Relaxed crystal structures

Sc3Te2S2 (R-3m), relaxed in r2SCAN:
{"group": "R-3m", "cell": {"a": 3.845, "c": 39.202}, "sites": [["Sc", "3a", 0, 0, 0], ["Sc", "6c", 0, 0, 0.4114], ["Te", "6c", 0, 0, 0.1218], ["S", "6c", 0, 0, 0.2959]]}

Sc3Se2S2 (R-3m), relaxed in r2SCAN:
{"group": "R-3m", "cell": {"a": 3.756, "c": 37.541}, "sites": [["Sc", "3a", 0, 0, 0], ["Sc", "6c", 0, 0, 0.4178], ["Se", "6c", 0, 0, 0.1221], ["S", "6c", 0, 0, 0.2935]]}
